Relaxed structures: Zr4C3P

In Zr4C3P, every Zr atom was replaced by Sc, Nb or Ta. Each began in the structure of Zr4C3P, and the atoms and the lattice relaxed within its symmetry.

Zr4C3P (R-3m), relaxed in PBEsol (our DFT code):
{"group": "R-3m", "cell": {"a": 3.374, "c": 34.007}, "sites": [["C", "3a", 0, 0, 0], ["C", "6c", 0, 0, 0.2538], ["P", "3b", 0, 0, 0.5], ["Zr", "6c", 0, 0, 0.115], ["Zr", "6c", 0, 0, 0.3716]]}

Zr4C3P (R-3m), relaxed in LDA (VASP):
{"group": "R-3m", "cell": {"a": 3.358, "c": 33.859}, "sites": [["C", "3a", 0, 0, 0], ["C", "6c", 0, 0, 0.2539], ["P", "3b", 0, 0, 0.5], ["Zr", "6c", 0, 0, 0.115], ["Zr", "6c", 0, 0, 0.3716]]}

Zr4C3P (R-3m), relaxed in TM (VASP):
{"group": "R-3m", "cell": {"a": 3.39, "c": 34.156}, "sites": [["C", "3a", 0, 0, 0], ["C", "6c", 0, 0, 0.2538], ["P", "3b", 0, 0, 0.5], ["Zr", "6c", 0, 0, 0.1151], ["Zr", "6c", 0, 0, 0.3716]]}

Zr4C3P (R-3m), relaxed in r2SCAN+SOC (our DFT code):
{"group": "R-3m", "cell": {"a": 3.408, "c": 34.27}, "sites": [["C", "3a", 0, 0, 0], ["C", "6c", 0, 0, 0.2535], ["P", "3b", 0, 0, 0.5], ["Zr", "6c", 0, 0, 0.1151], ["Zr", "6c", 0, 0, 0.3716]]}

Zr4C3P (R-3m), relaxed in HSE06 (our DFT code):
{"group": "R-3m", "cell": {"a": 3.391, "c": 34.139}, "sites": [["C", "3a", 0, 0, 0], ["C", "6c", 0, 0, 0.2535], ["P", "3b", 0, 0, 0.5], ["Zr", "6c", 0, 0, 0.115], ["Zr", "6c", 0, 0, 0.3715]]}

Sc4C3P (R-3m), relaxed in PBEsol (our DFT code):
{"group": "R-3m", "cell": {"a": 3.286, "c": 35.304}, "sites": [["C", "3a", 0, 0, 0], ["C", "6c", 0, 0, 0.2559], ["P", "3b", 0, 0, 0.5], ["Sc", "6c", 0, 0, 0.1115], ["Sc", "6c", 0, 0, 0.372]]}

Sc4C3P (R-3m), relaxed in TM (VASP):
{"group": "R-3m", "cell": {"a": 3.317, "c": 35.404}, "sites": [["C", "3a", 0, 0, 0], ["C", "6c", 0, 0, 0.2556], ["P", "3b", 0, 0, 0.5], ["Sc", "6c", 0, 0, 0.1121], ["Sc", "6c", 0, 0, 0.3722]]}

Sc4C3P (R-3m), relaxed in r2SCAN+SOC (our DFT code):
{"group": "R-3m", "cell": {"a": 3.32, "c": 35.689}, "sites": [["C", "3a", 0, 0, 0], ["C", "6c", 0, 0, 0.2557], ["P", "3b", 0, 0, 0.5], ["Sc", "6c", 0, 0, 0.1112], ["Sc", "6c", 0, 0, 0.3721]]}

Nb4C3P (R-3m), relaxed in PBEsol (our DFT code):
{"group": "R-3m", "cell": {"a": 3.18, "c": 33.49}, "sites": [["C", "3a", 0, 0, 0], ["C", "6c", 0, 0, 0.2567], ["Nb", "6c", 0, 0, 0.1113], ["Nb", "6c", 0, 0, 0.3728], ["P", "3b", 0, 0, 0.5]]}

Nb4C3P (R-3m), relaxed in TM (VASP):
{"group": "R-3m", "cell": {"a": 3.19, "c": 33.562}, "sites": [["C", "3a", 0, 0, 0], ["C", "6c", 0, 0, 0.2567], ["Nb", "6c", 0, 0, 0.1114], ["Nb", "6c", 0, 0, 0.3729], ["P", "3b", 0, 0, 0.5]]}

Nb4C3P (R-3m), relaxed in r2SCAN+SOC (our DFT code):
{"group": "R-3m", "cell": {"a": 3.214, "c": 33.541}, "sites": [["C", "3a", 0, 0, 0], ["C", "6c", 0, 0, 0.2564], ["Nb", "6c", 0, 0, 0.1116], ["Nb", "6c", 0, 0, 0.3731], ["P", "3b", 0, 0, 0.5]]}

Ta4C3P (R-3m), relaxed in PBEsol (our DFT code):
{"group": "R-3m", "cell": {"a": 3.173, "c": 33.426}, "sites": [["C", "3a", 0, 0, 0], ["C", "6c", 0, 0, 0.2569], ["P", "3b", 0, 0, 0.5], ["Ta", "6c", 0, 0, 0.1112], ["Ta", "6c", 0, 0, 0.3728]]}

Ta4C3P (R-3m), relaxed in LDA (VASP):
{"group": "R-3m", "cell": {"a": 3.162, "c": 33.307}, "sites": [["C", "3a", 0, 0, 0], ["C", "6c", 0, 0, 0.2568], ["P", "3b", 0, 0, 0.5], ["Ta", "6c", 0, 0, 0.1112], ["Ta", "6c", 0, 0, 0.3728]]}

Ta4C3P (R-3m), relaxed in TM (VASP):
{"group": "R-3m", "cell": {"a": 3.18, "c": 33.491}, "sites": [["C", "3a", 0, 0, 0], ["C", "6c", 0, 0, 0.2568], ["P", "3b", 0, 0, 0.5], ["Ta", "6c", 0, 0, 0.1113], ["Ta", "6c", 0, 0, 0.3729]]}

Ta4C3P (R-3m), relaxed in r2SCAN+SOC (our DFT code):
{"group": "R-3m", "cell": {"a": 3.197, "c": 33.419}, "sites": [["C", "3a", 0, 0, 0], ["C", "6c", 0, 0, 0.2566], ["P", "3b", 0, 0, 0.5], ["Ta", "6c", 0, 0, 0.1114], ["Ta", "6c", 0, 0, 0.3731]]}

Ta4C3P (R-3m), relaxed in HSE06 (our DFT code):
{"group": "R-3m", "cell": {"a": 3.19, "c": 33.29}, "sites": [["C", "3a", 0, 0, 0], ["C", "6c", 0, 0, 0.2566], ["P", "3b", 0, 0, 0.5], ["Ta", "6c", 0, 0, 0.1115], ["Ta", "6c", 0, 0, 0.3731]]}

Ta4C3P (R-3m), held on the lattice of Zr4C3P, relaxed in r2SCAN (our DFT code):
{"group": "R-3m", "cell": {"a": 3.408, "c": 34.274}, "sites": [["C", "3a", 0, 0, 0], ["C", "6c", 0, 0, 0.2565], ["P", "3b", 0, 0, 0.5], ["Ta", "6c", 0, 0, 0.1096], ["Ta", "6c", 0, 0, 0.3734]]}

Ta4C3P (R-3m), held on the lattice of Zr4C3P, relaxed in PBEsol (our DFT code):
{"group": "R-3m", "cell": {"a": 3.374, "c": 34.008}, "sites": [["C", "3a", 0, 0, 0], ["C", "6c", 0, 0, 0.2567], ["P", "3b", 0, 0, 0.5], ["Ta", "6c", 0, 0, 0.1096], ["Ta", "6c", 0, 0, 0.373]]}

Ta4C3P (R-3m), held on the lattice of Zr4C3P, relaxed in TM (VASP):
{"group": "R-3m", "cell": {"a": 3.39, "c": 34.155}, "sites": [["C", "3a", 0, 0, 0], ["C", "6c", 0, 0, 0.2568], ["P", "3b", 0, 0, 0.5], ["Ta", "6c", 0, 0, 0.1096], ["Ta", "6c", 0, 0, 0.3731]]}

Ta4C3P (R-3m), held on the lattice of Zr4C3P, relaxed in r2SCAN+SOC (our DFT code):
{"group": "R-3m", "cell": {"a": 3.408, "c": 34.268}, "sites": [["C", "3a", 0, 0, 0], ["C", "6c", 0, 0, 0.2565], ["P", "3b", 0, 0, 0.5], ["Ta", "6c", 0, 0, 0.1095], ["Ta", "6c", 0, 0, 0.3733]]}
